Relaxed surfaces of Ni3Pt7B (Cmcm)

Miller indices refer to the conventional cell with roughly a = 2.7 Å, b = 9.0 Å, c = 23.9 Å. A slab's termination, or an adsorbate's site, needn't be the most stable one. Unless it was free, the lattice is the bulk crystal's, which may come from another functional.

A (001) slab with H added as an adsorbate (8 B, 1 H, 24 Ni and 56 Pt atoms, net moment 36.3 μB), relaxed in r2SCAN with the first 76 atoms held:
89
Lattice="5.4975 0 0 0 8.936 0 0 0 38.6441" pbc="T T F"
Pt 0 5.35 6.252
Pt 2.749 5.35 6.252
B 1.374 6.866 6.432
B 4.123 6.866 6.432
Pt 0 8.112 7.323
Pt 2.749 8.112 7.323
Pt 1.374 3.268 7.393
Pt 4.123 3.268 7.393
Ni 0 1.48 8.557
Ni 2.749 1.48 8.557
Ni 1.374 5.981 8.583
Ni 4.123 5.981 8.583
Pt 0 4.036 9.623
Pt 2.749 4.036 9.623
Pt 1.374 8.519 9.686
Pt 4.123 8.519 9.686
Pt 1.374 1.967 10.845
Pt 4.123 1.967 10.845
Pt 0 6.42 10.824
Pt 2.749 6.42 10.824
Ni 1.374 4.479 11.941
Ni 4.123 4.479 11.941
Ni 0 0.019 11.969
Ni 2.749 0.019 11.969
Pt 0 2.564 13.118
Pt 2.749 2.564 13.118
Pt 1.374 7.007 13.089
Pt 4.123 7.007 13.089
Pt 1.374 0.475 14.237
Pt 4.123 0.475 14.237
Pt 0 4.933 14.271
Pt 2.749 4.933 14.271
Ni 0 7.501 15.349
Ni 2.749 7.501 15.349
Ni 1.374 3.009 15.42
Ni 4.123 3.009 15.42
Pt 0 0.947 16.583
Pt 2.749 0.947 16.583
Pt 1.374 5.626 16.571
Pt 4.123 5.626 16.571
Pt 0 3.465 17.903
Pt 2.749 3.465 17.903
B 1.374 1.819 18.027
B 4.123 1.819 18.027
B 0 6.287 18.117
B 2.749 6.287 18.117
Pt 1.374 7.933 18.241
Pt 4.123 7.933 18.241
Pt 0 1.158 19.573
Pt 2.749 1.158 19.573
Pt 1.374 5.415 19.561
Pt 4.123 5.415 19.561
Ni 0 7.476 20.724
Ni 2.749 7.476 20.724
Ni 1.374 3.033 20.795
Ni 4.123 3.033 20.795
Pt 1.374 0.465 21.873
Pt 4.123 0.465 21.873
Pt 0 4.943 21.907
Pt 2.749 4.943 21.907
Pt 1.374 7.032 23.026
Pt 4.123 7.032 23.026
Pt 0 2.539 23.055
Pt 2.749 2.539 23.055
Ni 0 0.011 24.203
Ni 2.749 0.011 24.203
Ni 1.374 4.487 24.176
Ni 4.123 4.487 24.176
Pt 1.374 1.952 25.32
Pt 4.123 1.952 25.32
Pt 0 6.435 25.299
Pt 2.749 6.435 25.299
Pt 0 4.051 26.459
Pt 2.749 4.051 26.459
Pt 1.374 8.504 26.521
Pt 4.123 8.504 26.521
Ni 0 1.534 27.534
Ni 2.749 1.527 27.542
Ni 1.368 5.951 27.57
Ni 4.129 5.951 27.57
Pt 2.749 7.736 28.72
Pt 1.376 3.672 28.823
Pt 4.121 3.672 28.823
Pt 0 7.661 28.862
B 0 2.419 29.689
B 2.749 2.417 29.698
Pt 1.372 0.9 29.838
Pt 4.125 0.9 29.838
H 0 6.932 30.222

A (001) slab with H added as an adsorbate (8 B, 1 H, 24 Ni and 56 Pt atoms, net moment 36.3 μB), relaxed in r2SCAN with the first 76 atoms held:
89
Lattice="5.4975 0 0 0 8.936 0 0 0 38.6441" pbc="T T F"
Pt 0 5.35 6.252
Pt 2.749 5.35 6.252
B 1.374 6.866 6.432
B 4.123 6.866 6.432
Pt 0 8.112 7.323
Pt 2.749 8.112 7.323
Pt 1.374 3.268 7.393
Pt 4.123 3.268 7.393
Ni 0 1.48 8.557
Ni 2.749 1.48 8.557
Ni 1.374 5.981 8.583
Ni 4.123 5.981 8.583
Pt 0 4.036 9.623
Pt 2.749 4.036 9.623
Pt 1.374 8.519 9.686
Pt 4.123 8.519 9.686
Pt 1.374 1.967 10.845
Pt 4.123 1.967 10.845
Pt 0 6.42 10.824
Pt 2.749 6.42 10.824
Ni 1.374 4.479 11.941
Ni 4.123 4.479 11.941
Ni 0 0.019 11.969
Ni 2.749 0.019 11.969
Pt 0 2.564 13.118
Pt 2.749 2.564 13.118
Pt 1.374 7.007 13.089
Pt 4.123 7.007 13.089
Pt 1.374 0.475 14.237
Pt 4.123 0.475 14.237
Pt 0 4.933 14.271
Pt 2.749 4.933 14.271
Ni 0 7.501 15.349
Ni 2.749 7.501 15.349
Ni 1.374 3.009 15.42
Ni 4.123 3.009 15.42
Pt 0 0.947 16.583
Pt 2.749 0.947 16.583
Pt 1.374 5.626 16.571
Pt 4.123 5.626 16.571
Pt 0 3.465 17.903
Pt 2.749 3.465 17.903
B 1.374 1.819 18.027
B 4.123 1.819 18.027
B 0 6.287 18.117
B 2.749 6.287 18.117
Pt 1.374 7.933 18.241
Pt 4.123 7.933 18.241
Pt 0 1.158 19.573
Pt 2.749 1.158 19.573
Pt 1.374 5.415 19.561
Pt 4.123 5.415 19.561
Ni 0 7.476 20.724
Ni 2.749 7.476 20.724
Ni 1.374 3.033 20.795
Ni 4.123 3.033 20.795
Pt 1.374 0.465 21.873
Pt 4.123 0.465 21.873
Pt 0 4.943 21.907
Pt 2.749 4.943 21.907
Pt 1.374 7.032 23.026
Pt 4.123 7.032 23.026
Pt 0 2.539 23.055
Pt 2.749 2.539 23.055
Ni 0 0.011 24.203
Ni 2.749 0.011 24.203
Ni 1.374 4.487 24.176
Ni 4.123 4.487 24.176
Pt 1.374 1.952 25.32
Pt 4.123 1.952 25.32
Pt 0 6.435 25.299
Pt 2.749 6.435 25.299
Pt 0 4.051 26.459
Pt 2.749 4.051 26.459
Pt 1.374 8.504 26.521
Pt 4.123 8.504 26.521
Ni 2.75 1.591 27.478
Ni 5.497 1.591 27.478
Ni 1.374 6 27.515
Ni 4.123 5.998 27.525
Pt 2.769 7.704 28.827
Pt 5.477 7.704 28.827
Pt 1.374 3.827 28.863
Pt 4.123 3.825 28.868
Pt 1.374 1.011 29.688
Pt 4.123 1.003 29.682
B 0.001 2.545 29.668
B 2.748 2.545 29.668
H 1.374 7.234 29.766

A (001) slab with OH added as an adsorbate (8 B, 1 H, 24 Ni, 1 O and 56 Pt atoms, net moment 37 μB), relaxed in r2SCAN with the first 76 atoms held:
90
Lattice="5.4975 0 0 0 8.936 0 0 0 38.6441" pbc="T T F"
Pt 0 5.35 6.252
Pt 2.749 5.35 6.252
B 1.374 6.866 6.432
B 4.123 6.866 6.432
Pt 0 8.112 7.323
Pt 2.749 8.112 7.323
Pt 1.374 3.268 7.393
Pt 4.123 3.268 7.393
Ni 0 1.48 8.557
Ni 2.749 1.48 8.557
Ni 1.374 5.981 8.583
Ni 4.123 5.981 8.583
Pt 0 4.036 9.623
Pt 2.749 4.036 9.623
Pt 1.374 8.519 9.686
Pt 4.123 8.519 9.686
Pt 1.374 1.967 10.845
Pt 4.123 1.967 10.845
Pt 0 6.42 10.824
Pt 2.749 6.42 10.824
Ni 1.374 4.479 11.941
Ni 4.123 4.479 11.941
Ni 0 0.019 11.969
Ni 2.749 0.019 11.969
Pt 0 2.564 13.118
Pt 2.749 2.564 13.118
Pt 1.374 7.007 13.089
Pt 4.123 7.007 13.089
Pt 1.374 0.475 14.237
Pt 4.123 0.475 14.237
Pt 0 4.933 14.271
Pt 2.749 4.933 14.271
Ni 0 7.501 15.349
Ni 2.749 7.501 15.349
Ni 1.374 3.009 15.42
Ni 4.123 3.009 15.42
Pt 0 0.947 16.583
Pt 2.749 0.947 16.583
Pt 1.374 5.626 16.571
Pt 4.123 5.626 16.571
Pt 0 3.465 17.903
Pt 2.749 3.465 17.903
B 1.374 1.819 18.027
B 4.123 1.819 18.027
B 0 6.287 18.117
B 2.749 6.287 18.117
Pt 1.374 7.933 18.241
Pt 4.123 7.933 18.241
Pt 0 1.158 19.573
Pt 2.749 1.158 19.573
Pt 1.374 5.415 19.561
Pt 4.123 5.415 19.561
Ni 0 7.476 20.724
Ni 2.749 7.476 20.724
Ni 1.374 3.033 20.795
Ni 4.123 3.033 20.795
Pt 1.374 0.465 21.873
Pt 4.123 0.465 21.873
Pt 0 4.943 21.907
Pt 2.749 4.943 21.907
Pt 1.374 7.032 23.026
Pt 4.123 7.032 23.026
Pt 0 2.539 23.055
Pt 2.749 2.539 23.055
Ni 0 0.011 24.203
Ni 2.749 0.011 24.203
Ni 1.374 4.487 24.176
Ni 4.123 4.487 24.176
Pt 1.374 1.952 25.32
Pt 4.123 1.952 25.32
Pt 0 6.435 25.299
Pt 2.749 6.435 25.299
Pt 0 4.051 26.459
Pt 2.749 4.051 26.459
Pt 1.374 8.504 26.521
Pt 4.123 8.504 26.521
Ni 0.005 1.604 27.494
Ni 2.754 1.6 27.489
Ni 1.391 5.982 27.583
Ni 4.105 5.991 27.577
Pt 4.14 3.75 28.834
Pt 0.002 7.765 28.777
Pt 2.755 7.791 28.784
Pt 1.324 3.732 28.855
Pt 1.357 1.037 29.663
Pt 4.181 1.063 29.667
B 2.749 2.534 29.657
B 5.485 2.76 30.325
O 5.448 3.097 31.638
H 0.647 3.695 31.926

A (001) slab (8 B, 24 Ni and 56 Pt atoms, net moment 36.8 μB), relaxed in r2SCAN with the first 76 atoms held:
88
Lattice="5.4975 0 0 0 8.936 0 0 0 38.6441" pbc="T T F"
Pt 0 5.35 6.252
Pt 2.749 5.35 6.252
B 1.374 6.866 6.432
B 4.123 6.866 6.432
Pt 0 8.112 7.323
Pt 2.749 8.112 7.323
Pt 1.374 3.268 7.393
Pt 4.123 3.268 7.393
Ni 0 1.48 8.557
Ni 2.749 1.48 8.557
Ni 1.374 5.981 8.583
Ni 4.123 5.981 8.583
Pt 0 4.036 9.623
Pt 2.749 4.036 9.623
Pt 1.374 8.519 9.686
Pt 4.123 8.519 9.686
Pt 1.374 1.967 10.845
Pt 4.123 1.967 10.845
Pt 0 6.42 10.824
Pt 2.749 6.42 10.824
Ni 1.374 4.479 11.941
Ni 4.123 4.479 11.941
Ni 0 0.019 11.969
Ni 2.749 0.019 11.969
Pt 0 2.564 13.118
Pt 2.749 2.564 13.118
Pt 1.374 7.007 13.089
Pt 4.123 7.007 13.089
Pt 1.374 0.475 14.237
Pt 4.123 0.475 14.237
Pt 0 4.933 14.271
Pt 2.749 4.933 14.271
Ni 0 7.501 15.349
Ni 2.749 7.501 15.349
Ni 1.374 3.009 15.42
Ni 4.123 3.009 15.42
Pt 0 0.947 16.583
Pt 2.749 0.947 16.583
Pt 1.374 5.626 16.571
Pt 4.123 5.626 16.571
Pt 0 3.465 17.903
Pt 2.749 3.465 17.903
B 1.374 1.819 18.027
B 4.123 1.819 18.027
B 0 6.287 18.117
B 2.749 6.287 18.117
Pt 1.374 7.933 18.241
Pt 4.123 7.933 18.241
Pt 0 1.158 19.573
Pt 2.749 1.158 19.573
Pt 1.374 5.415 19.561
Pt 4.123 5.415 19.561
Ni 0 7.476 20.724
Ni 2.749 7.476 20.724
Ni 1.374 3.033 20.795
Ni 4.123 3.033 20.795
Pt 1.374 0.465 21.873
Pt 4.123 0.465 21.873
Pt 0 4.943 21.907
Pt 2.749 4.943 21.907
Pt 1.374 7.032 23.026
Pt 4.123 7.032 23.026
Pt 0 2.539 23.055
Pt 2.749 2.539 23.055
Ni 0 0.011 24.203
Ni 2.749 0.011 24.203
Ni 1.374 4.487 24.176
Ni 4.123 4.487 24.176
Pt 1.374 1.952 25.32
Pt 4.123 1.952 25.32
Pt 0 6.435 25.299
Pt 2.749 6.435 25.299
Pt 0 4.051 26.459
Pt 2.749 4.051 26.459
Pt 1.374 8.504 26.521
Pt 4.123 8.504 26.521
Ni 0 1.593 27.496
Ni 2.749 1.595 27.496
Ni 1.375 5.998 27.551
Ni 4.123 5.999 27.551
Pt 0 7.752 28.771
Pt 2.749 7.752 28.771
Pt 1.374 3.801 28.862
Pt 4.123 3.801 28.862
Pt 1.374 0.992 29.722
Pt 4.123 0.992 29.723
B 0 2.531 29.685
B 2.749 2.531 29.685
